Relaxed structures from a DFT study of these cases:
- tetrakis(dimethylamido)hafnium adsorbed on a full inhibitor layer of butyl(dimethylamino)dimethylsilane (bound by SiMe2(nBu)(NMe2) → SiC8H20N* + ½ H2; 2.0 per nm²) on bare W(110)
- the reaction Hf(NMe2)4 → C8H23HfN4* + H* (by C-H scission; Hf(NMe2)4 = tetrakis(dimethylamido)hafnium) at a full inhibitor layer of butyl(dimethylamino)dimethylsilane (bound by SiMe2(nBu)(NMe2) → SiC8H20N* + ½ H2; 2.0 per nm²) on bare W(110)
- the reaction Hf(NMe2)4 → Hf(NMe2)3* + NMe2* (Hf(NMe2)4 = tetrakis(dimethylamido)hafnium) at a full inhibitor layer of butyl(dimethylamino)dimethylsilane (bound by SiMe2(nBu)(NMe2) → SiC8H20N* + ½ H2; 2.0 per nm²) on bare W(110)
- the reaction [C8H20NSi]* + Hf(NMe2)4 → NMe2* + [C8H20NSi]Hf(NMe2)3* (Hf(NMe2)4 = tetrakis(dimethylamido)hafnium) at a full inhibitor layer of butyl(dimethylamino)dimethylsilane (bound by SiMe2(nBu)(NMe2) → SiC8H20N* + ½ H2; 2.0 per nm²) on bare W(110)
- tetrakis(dimethylamido)hafnium adsorbed on a full inhibitor layer of butyl(dimethylamino)dimethylsilane (bound by SiMe2(nBu)(NMe2) → SiC8H20N* + ½ H2; 2.0 per nm²), less one molecule per cell, on bare W(110)
- the reaction Hf(NMe2)4 → Hf(NMe2)3* + NMe2* (Hf(NMe2)4 = tetrakis(dimethylamido)hafnium) at a full inhibitor layer of butyl(dimethylamino)dimethylsilane (bound by SiMe2(nBu)(NMe2) → SiC8H20N* + ½ H2; 2.0 per nm²), less one molecule per cell, on bare W(110)
- the reaction Hf(NMe2)4 → C8H23HfN4* + H* (by C-H scission; Hf(NMe2)4 = tetrakis(dimethylamido)hafnium) at a full inhibitor layer of butyl(dimethylamino)dimethylsilane (bound by SiMe2(nBu)(NMe2) → SiC8H20N* + ½ H2; 2.0 per nm²), less one molecule per cell, on bare W(110)
- the reaction [C8H20NSi]* + Hf(NMe2)4 → NMe2* + [C8H20NSi]Hf(NMe2)3* (Hf(NMe2)4 = tetrakis(dimethylamido)hafnium) at a full inhibitor layer of butyl(dimethylamino)dimethylsilane (bound by SiMe2(nBu)(NMe2) → SiC8H20N* + ½ H2; 2.0 per nm²), less one molecule per cell, on bare W(110)

They can include metastable forms and reference structures, such as a clean host or a free molecule. Learned potentials proposed many of the starting structures, and made any amorphous part.

A slab (C24H64HfN6Si2W84), relaxed in r2SCAN+rVV10 with the first 42 atoms held:
181
Lattice="12.9382 0 0 -5.9863 11.47 0 0 0 30" pbc="T T F"
W 3.862 0.273 6
W 11.586 0.819 6
W 6.373 1.365 6
W 1.159 1.912 6
W 8.883 2.458 6
W 3.669 3.004 6
W -1.545 3.55 6
W 6.179 4.096 6
W 0.965 4.643 6
W 8.69 5.189 6
W 3.476 5.735 6
W -1.738 6.281 6
W 5.986 6.827 6
W 0.772 7.374 6
W 8.497 7.92 6
W 3.283 8.466 6
W -1.931 9.012 6
W 5.793 9.558 6
W 0.579 10.104 6
W -4.635 10.651 6
W 3.09 11.197 6
W 0 0 8.235
W 7.724 0.546 8.235
W 2.51 1.092 8.235
W 10.235 1.639 8.235
W 5.021 2.185 8.235
W -0.193 2.731 8.235
W 7.531 3.277 8.235
W 2.317 3.823 8.235
W 10.042 4.37 8.235
W 4.828 4.916 8.235
W -0.386 5.462 8.235
W 7.338 6.008 8.235
W 2.124 6.554 8.235
W -3.09 7.101 8.235
W 4.635 7.647 8.235
W -0.579 8.193 8.235
W 7.145 8.739 8.235
W 1.931 9.285 8.235
W -3.283 9.832 8.235
W 4.441 10.378 8.235
W -0.772 10.924 8.235
W 3.854 0.273 10.471
W 11.584 0.822 10.489
W 6.375 1.362 10.466
W 1.16 1.915 10.477
W 8.879 2.454 10.471
W 3.672 3.004 10.461
W -1.558 3.538 10.467
W 6.188 4.096 10.465
W 0.967 4.648 10.481
W 8.696 5.196 10.47
W 3.471 5.729 10.487
W -1.726 6.293 10.48
W 5.99 6.831 10.459
W 0.785 7.376 10.47
W 8.503 7.931 10.476
W 3.27 8.453 10.477
W -1.924 9.007 10.475
W 5.8 9.569 10.474
W 0.577 10.09 10.475
W -4.646 10.658 10.452
W 3.097 11.204 10.482
W 7.712 0.542 12.628
W 2.56 1.117 12.612
W 5.03 2.189 12.626
W -0.151 2.735 12.637
W 7.522 3.281 12.612
W 10.028 4.377 12.618
W 4.877 4.93 12.611
W -0.417 5.45 12.594
W 7.357 6.032 12.634
W 4.643 7.659 12.609
W 7.142 8.751 12.62
W 1.904 9.258 12.638
W -3.257 9.856 12.633
W 4.44 10.391 12.63
W -0.741 10.954 12.627
W 12.91 0.019 12.699
W 2.352 3.833 12.705
W 2.138 6.526 12.743
W -3.114 7.066 12.674
W -0.629 8.228 12.718
W 10.194 1.638 12.75
C -2.277 8.441 14.386
N 2.485 5.076 14.502
H -3.098 9.305 14.497
C 0.112 1.217 14.602
H 4.591 5.583 14.631
H -0.002 2.354 14.662
H -2.957 7.547 14.673
H 1.08 1.091 15.115
H 0.521 4.585 15.099
H 4.456 10.106 15.136
N 10.204 1.758 15.175
H 9.515 3.756 15.208
C 3.747 5.181 15.239
H -0.95 6.154 15.336
H 0.952 7.627 15.255
H 8.728 0.237 15.359
H 8.114 1.896 15.43
H -1.668 3.589 15.366
H -0.333 10.842 15.409
C 1.529 4.6 15.511
H 6.843 9.386 15.515
H 5.064 1.823 15.569
H 4.964 7.808 15.567
Si 11.629 0.766 15.721
C 8.935 1.24 15.738
C 10.316 3.152 15.661
H 4.039 4.224 15.682
H 3.262 0.19 15.785
H 1.779 3.577 15.83
H 3.664 5.938 16.035
H 7.232 6.876 16.014
C 5.044 10.478 15.995
Si -1.708 8.916 16.098
C 0.855 7.865 16.325
C 6.103 9.432 16.33
C -0.925 10.597 16.306
H 1.566 5.236 16.407
C -1.072 6.324 16.415
C 5.486 8.05 16.505
H 1.152 8.904 16.471
C 4.031 0.234 16.567
C 4.623 1.639 16.559
H 3.8 2.355 16.66
H -2.135 6.261 16.651
H 8.975 1.221 16.839
H 10.203 3.194 16.755
C 6.495 6.958 16.821
N -0.554 7.675 16.787
H -3.986 9.447 16.778
H 4.321 10.531 16.824
H -0.53 5.533 16.948
H 6.016 5.981 16.922
H 1.538 7.211 16.877
H -0.2 10.548 17.129
H -3.64 7.794 17.236
C -3.216 8.799 17.206
H 6.653 9.715 17.238
H 4.711 8.095 17.283
H -0.447 2.388 17.44
H 3.517 0.056 17.522
C 12.097 1.368 17.458
H 6.509 1.221 17.556
C 5.661 1.906 17.637
H 6.059 2.92 17.552
H -0.048 0.723 17.849
H 7.027 7.171 17.754
H 11.266 1.332 18.169
H -3.054 9.129 18.235
H 2.979 5.582 18.29
H 5.233 1.796 18.639
H -2.015 4.856 18.659
H 1.344 3.824 18.765
H 9.323 5.593 18.788
H 2.66 7.242 18.802
Hf -0.28 7.306 18.965
C 2.516 6.192 19.078
N 1.108 5.869 19.241
C -2.665 5.438 19.317
H -1.47 9.977 19.294
H -0.067 11.025 19.457
C 0.93 4.464 19.556
H -0.127 4.218 19.674
N -2.056 6.704 19.69
N 0.298 8.988 19.902
C -0.571 10.154 19.892
H 3.075 6.018 20.008
H -3.891 7.671 20.089
H 10.067 4.822 20.203
H 2.112 10.046 20.155
H 1.437 4.201 20.494
C -2.928 7.457 20.572
C 1.52 9.255 20.636
H 2.138 8.36 20.706
H -2.471 8.405 20.858
H -0.892 10.422 20.909
H -3.136 6.895 21.493
H 1.295 9.587 21.658
